Relaxed surfaces of Sb11Nb40Te4I2Rb2 (Imm2)

Miller indices refer to the conventional cell with roughly a = 5.3 Å, b = 91.5 Å, c = 5.3 Å. A slab's termination, or an adsorbate's site, needn't be the most stable one. Unless it was free, the lattice is the bulk crystal's, which may come from another functional.

A (110) slab (4 I, 80 Nb, 4 Rb, 22 Sb and 8 Te atoms), relaxed in r2SCAN+rVV10 with the first 53 atoms held:
118
Lattice="5.2706 0 0 2.6353 45.7724 0 0 0 27.894" pbc="T T F"
Te 4.558 17.518 11.776
Nb 5.27 40.745 11.755
Nb 5.309 14.807 11.932
Sb 2.64 13.389 12.014
Nb 5.265 12.125 12.086
Nb 5.264 35.494 12.06
Nb 5.265 9.507 12.237
Sb 2.631 8.178 12.314
Nb 5.182 30.351 12.327
Nb 5.265 6.869 12.389
Nb 5.27 4.243 12.541
Sb 2.635 2.93 12.616
Nb 5.27 1.617 12.692
Nb 2.634 44.762 12.843
Sb 5.27 43.449 12.919
Nb 2.634 42.136 12.995
Nb 2.63 39.509 13.146
Nb 2.547 16.027 13.208
Sb 5.267 38.2 13.221
Nb 2.629 36.872 13.298
Nb 2.63 34.254 13.449
Nb 2.629 10.885 13.475
Sb 5.276 32.989 13.522
Nb 2.674 31.572 13.603
Nb 2.635 5.634 13.78
Te 1.923 28.861 13.76
Rb 4.452 25.102 13.976
Nb 2.634 0.379 14.083
I 4.448 21.511 14.183
Te 1.759 18.479 14.358
Nb 5.27 40.896 14.386
Nb 5.124 16.383 14.479
Nb 1.275 13.637 14.637
Nb 3.957 13.65 14.636
Nb 5.264 35.645 14.686
Sb 5.266 10.965 14.791
Nb 1.313 8.341 14.942
Nb 3.951 8.335 14.943
Nb 5.182 30.506 15.011
Sb 5.27 5.708 15.094
Nb 1.318 3.081 15.245
Nb 3.95 3.082 15.245
Sb 5.269 0.455 15.397
Nb 3.953 43.601 15.548
Nb 6.586 43.6 15.548
Sb 2.635 40.974 15.699
Nb 2.547 16.175 15.782
Nb 3.949 38.341 15.851
Nb 6.586 38.347 15.851
Sb 2.63 35.717 16.002
Nb 2.629 11.037 16.107
Nb 3.91 33.044 16.156
Nb 6.592 33.032 16.157
Nb 2.985 15.077 8.01
Te 1.925 17.598 8.247
I 4.456 20.92 9.146
Rb 4.462 24.382 9.186
Nb 5.24 15.791 9.256
Sb 5.285 10.558 9.408
Nb 1.307 13.245 9.494
Nb 4.021 13.187 9.592
Sb 5.265 5.371 9.731
Nb 5.599 30.793 9.81
Nb 1.348 8.001 9.858
Nb 3.921 7.994 9.859
Sb 5.278 0.137 10.034
Nb 1.355 2.775 10.155
Nb 3.911 2.77 10.153
Te 4.514 28.315 10.335
Sb 2.635 40.673 10.324
Nb 2.581 15.833 10.429
Nb 3.975 43.303 10.474
Nb 6.564 43.304 10.473
Sb 2.654 35.48 10.612
Nb 2.632 10.666 10.722
Nb 3.957 38.079 10.793
Nb 6.583 38.083 10.795
Nb 2.628 5.457 10.991
Nb 3.935 32.817 11.021
Nb 2.582 30.267 11.093
Nb 6.645 32.884 11.102
Nb 2.644 0.217 11.296
I 1.826 24.834 11.426
Rb 1.818 21.057 11.561
Nb 2.66 5.791 16.444
I 1.795 25.155 16.394
Nb 2.443 30.25 16.358
Rb 1.814 21.663 16.509
Te 4.418 28.224 16.506
Nb 2.602 0.533 16.754
Nb 5.365 15.091 16.861
Te 4.567 17.681 17.141
Nb 5.289 41.047 17.061
Nb 5.281 12.394 17.257
Nb 5.266 35.783 17.335
Nb 5.259 9.888 17.426
Sb 2.664 13.759 17.373
Nb 5.248 7.141 17.568
Sb 2.618 8.506 17.641
Nb 5.239 4.595 17.718
Nb 5.11 30.657 17.673
Nb 5.292 1.884 17.862
Sb 2.629 3.243 17.957
Nb 2.657 45.093 18.011
Nb 2.603 42.382 18.18
Nb 2.614 39.835 18.322
Sb 5.264 43.751 18.262
Nb 2.687 31.872 18.545
Nb 2.623 37.092 18.494
Nb 2.659 11.22 18.576
Nb 2.63 34.595 18.628
Sb 5.254 38.486 18.55
Nb 3.006 5.942 18.911
Sb 5.278 33.243 18.906
Te 1.914 29.341 19.136
Nb 2.185 0.674 19.221
Nb 5.65 41.18 19.528
Nb 5.313 35.899 19.808
